Relaxed structures: I41/amd Sn(110) on I4/mcm Mo2B(101)

9 cells of Sn(110) on 6 of Mo2B(101), with [1-15] along [1-1-1]; the film is strained by +3.7% and −1.3% in the plane and −0.5% along its normal. The learned potential PET-MAD placed the film on the substrate, for up to three pairs of terminations. DFT then relaxed up to 6 Å on each side of the interface, with the rest of the substrate held and the rest of the film rigid, and the same atoms of each slab alone.

The interface (B42Mo84Sn54), relaxed in r2SCAN+rVV10:
180
Lattice="-9.1561 0 0 0.8764 -13.2259 0 0 0 38.4" pbc="T T F"
Mo -5.993 -9.34 7.587
Mo -1.415 -9.34 7.587
Mo -4.76 -4.931 7.587
Mo -0.181 -4.931 7.587
Mo -8.104 -0.523 7.587
Mo -3.526 -0.523 7.587
B -6.24 -11.645 7.889
B -1.662 -11.645 7.889
B -5.006 -7.236 7.889
B -0.428 -7.236 7.889
B -8.35 -2.828 7.889
B -3.772 -2.828 7.889
Mo -3.861 -10.999 8.025
Mo 0.717 -10.999 8.025
Mo -7.205 -6.59 8.025
Mo -2.627 -6.59 8.025
Mo -5.971 -2.182 8.025
Mo -1.393 -2.182 8.025
Mo -4.983 -13.09 9.204
Mo -0.405 -13.09 9.204
Mo -8.327 -8.681 9.204
Mo -3.749 -8.681 9.204
Mo -7.093 -4.273 9.204
Mo -2.515 -4.273 9.204
B -7.22 -12.377 9.41
B -2.642 -12.377 9.41
B -5.987 -7.969 9.41
B -1.408 -7.969 9.41
B -4.753 -3.56 9.41
B -0.175 -3.56 9.41
Mo -6.149 -10.36 9.838
Mo -1.571 -10.36 9.838
Mo -4.915 -5.952 9.838
Mo -0.337 -5.952 9.838
Mo -8.26 -1.543 9.838
Mo -3.682 -1.543 9.838
Mo -3.9 -11.101 11.007
Mo 0.678 -11.101 11.007
Mo -7.244 -6.693 11.007
Mo -2.666 -6.693 11.007
Mo -6.01 -2.284 11.007
Mo -1.432 -2.284 11.007
B -7.381 -9.058 11.387
B -2.803 -9.058 11.387
B -6.147 -4.649 11.387
B -1.569 -4.649 11.387
B -4.913 -0.24 11.387
B -0.335 -0.24 11.387
Mo -6.28 -12.854 11.597
Mo -1.702 -12.854 11.597
Mo -5.046 -8.445 11.597
Mo -0.468 -8.445 11.597
Mo -8.39 -4.036 11.597
Mo -3.812 -4.036 11.597
Mo -6.25 -10.507 12.82
Mo -1.672 -10.507 12.82
Mo -5.016 -6.098 12.82
Mo -0.438 -6.098 12.82
Mo -8.36 -1.69 12.82
Mo -3.782 -1.69 12.82
B -3.961 -9.95 13.109
B 0.617 -9.95 13.109
B -7.305 -5.541 13.109
B -2.727 -5.541 13.109
B -6.071 -1.133 13.109
B -1.493 -1.133 13.109
Mo -4.042 -12.305 13.398
Mo 0.536 -12.305 13.398
Mo -7.386 -7.896 13.398
Mo -2.808 -7.896 13.398
Mo -6.152 -3.487 13.398
Mo -1.574 -3.487 13.398
Mo -6.345 -12.909 14.639
Mo -1.765 -12.907 14.634
Mo -5.11 -8.499 14.637
Mo -0.528 -8.496 14.648
Mo -8.453 -4.086 14.644
Mo -3.876 -4.091 14.643
B -5.132 -10.824 14.833
B -0.549 -10.824 14.84
B -8.467 -6.417 14.831
B -3.891 -6.417 14.839
B -7.231 -2.005 14.828
B -2.652 -2.011 14.821
Mo -7.452 -10.334 15.215
Mo -2.863 -10.336 15.228
Mo -6.212 -5.923 15.212
Mo -1.623 -5.923 15.22
Mo -4.977 -1.518 15.217
Mo -0.392 -1.526 15.223
Mo -4.171 -12.365 16.371
Mo 0.397 -12.384 16.366
Mo -7.504 -7.956 16.377
Mo -2.924 -7.954 16.386
Mo -6.291 -3.54 16.384
Mo -1.701 -3.545 16.379
B -6.519 -11.891 16.789
B -1.927 -11.879 16.841
B -5.26 -7.477 16.803
B -4.063 -3.054 16.836
B -0.692 -7.463 16.862
B -8.613 -3.062 16.864
Mo -5.212 -9.813 16.977
Mo -0.7 -9.799 17
Mo -8.592 -5.403 16.977
Mo -3.987 -5.388 16.981
Mo -7.355 -0.999 16.985
Mo -2.766 -1.019 16.973
B -2.931 -12.667 18.182
Mo -7.575 -10.347 18.152
Mo -6.292 -5.926 18.205
B -0.463 -3.839 18.247
B -7.519 -12.615 18.293
B -6.271 -8.219 18.281
B -1.694 -8.193 18.304
Mo -1.747 -5.91 18.285
B -5.077 -3.805 18.284
Mo -5.079 -1.521 18.285
Mo -0.513 -1.506 18.293
Mo -2.955 -10.322 18.356
Mo -5.282 -12.136 18.695
Mo -4.022 -7.839 18.714
Mo -2.807 -3.296 18.744
Mo -0.69 -12.28 18.75
Mo -8.565 -7.717 18.751
Mo -7.378 -3.445 18.782
Sn -4.062 -5.442 20.068
Sn -7.314 -0.979 20.076
Sn -0.394 -9.962 20.15
Sn -5.802 -9.738 20.161
Sn -3.099 -12.548 20.488
Sn -0.655 -3.571 20.616
Sn -7.4 -5.752 20.711
Sn -1.054 -6.756 20.915
Sn -4.398 -2.523 20.993
Sn -1.188 -0.551 21.101
Sn -3.15 -9.064 21.17
Sn -6.663 -8.018 22.549
Sn -6.831 -3.43 22.478
Sn -6.782 -12.924 22.799
Sn -3.974 -6.412 22.868
Sn -4.084 -11.29 22.96
Sn -0.385 -9.054 23.009
Sn -2.561 -1.886 23.489
Sn -1.565 -4.801 24.007
Sn -8.749 -2.152 24.611
Sn -1.873 -12.342 24.674
Sn -8.212 -11.103 24.706
Sn -8.371 -6.585 24.714
Sn -5.539 -0.776 24.743
Sn -2.598 -8.146 24.839
Sn -5.766 -5.104 24.803
Sn -5.476 -9.52 24.85
Sn -7.934 -13.201 26.796
Sn -4.979 -11.732 26.796
Sn -2.025 -10.262 26.796
Sn -8.226 -8.792 26.796
Sn -5.271 -7.323 26.796
Sn -2.317 -5.853 26.796
Sn -8.518 -4.384 26.796
Sn -5.564 -2.914 26.796
Sn -2.609 -1.445 26.796
Sn -3.371 -13.215 28.909
Sn -0.416 -11.746 28.909
Sn -6.618 -10.276 28.909
Sn -3.663 -8.807 28.909
Sn -0.708 -7.337 28.909
Sn -6.91 -5.867 28.909
Sn -3.955 -4.398 28.909
Sn -1 -2.928 28.909
Sn -7.202 -1.459 28.909
Sn -6.459 -12.483 30.896
Sn -3.504 -11.013 30.896
Sn -0.549 -9.544 30.896
Sn -6.751 -8.074 30.896
Sn -3.796 -6.605 30.896
Sn -0.842 -5.135 30.896
Sn -7.043 -3.666 30.896
Sn -4.088 -2.196 30.896
Sn -1.134 -0.727 30.896

The strained slab of I41/amd Sn(110) alone (Sn54), relaxed in r2SCAN+rVV10:
54
Lattice="-9.1561 0 0 0.8764 -13.2259 0 0 0 24" pbc="T T F"
Sn -4.151 -13.024 6.872
Sn -1.198 -11.557 6.872
Sn -7.403 -10.088 6.869
Sn -4.443 -8.616 6.87
Sn -1.488 -7.149 6.873
Sn -7.698 -5.679 6.87
Sn -4.73 -4.207 6.868
Sn -1.783 -2.743 6.872
Sn -7.987 -1.268 6.869
Sn -6.473 -12.162 8.795
Sn -3.518 -10.692 8.797
Sn -0.563 -9.226 8.798
Sn -6.765 -7.755 8.793
Sn -3.809 -6.285 8.796
Sn -0.858 -4.817 8.8
Sn -7.056 -3.347 8.79
Sn -4.101 -1.876 8.797
Sn -1.15 -0.409 8.797
Sn -2.313 -12.455 10.95
Sn 0.643 -10.986 10.95
Sn -5.56 -9.516 10.948
Sn -2.606 -8.046 10.95
Sn 0.353 -6.578 10.949
Sn -5.851 -5.107 10.947
Sn 0.062 -2.169 10.947
Sn -6.144 -0.699 10.948
Sn -2.899 -3.637 10.951
Sn -7.833 -13.15 12.982
Sn -4.879 -11.681 12.982
Sn -1.924 -10.211 12.982
Sn -8.125 -8.741 12.982
Sn -5.171 -7.272 12.982
Sn -2.216 -5.802 12.982
Sn -8.418 -4.333 12.982
Sn -5.463 -2.863 12.982
Sn -2.508 -1.394 12.982
Sn -3.27 -13.164 15.095
Sn -0.316 -11.695 15.095
Sn -6.517 -10.225 15.095
Sn -3.562 -8.756 15.095
Sn -0.608 -7.286 15.095
Sn -6.809 -5.816 15.095
Sn -3.854 -4.347 15.095
Sn -0.9 -2.877 15.095
Sn -7.101 -1.408 15.095
Sn -6.358 -12.432 17.082
Sn -3.403 -10.962 17.082
Sn -0.449 -9.493 17.082
Sn -6.65 -8.023 17.082
Sn -3.696 -6.554 17.082
Sn -0.741 -5.084 17.082
Sn -6.942 -3.615 17.082
Sn -3.988 -2.145 17.082
Sn -1.033 -0.676 17.082
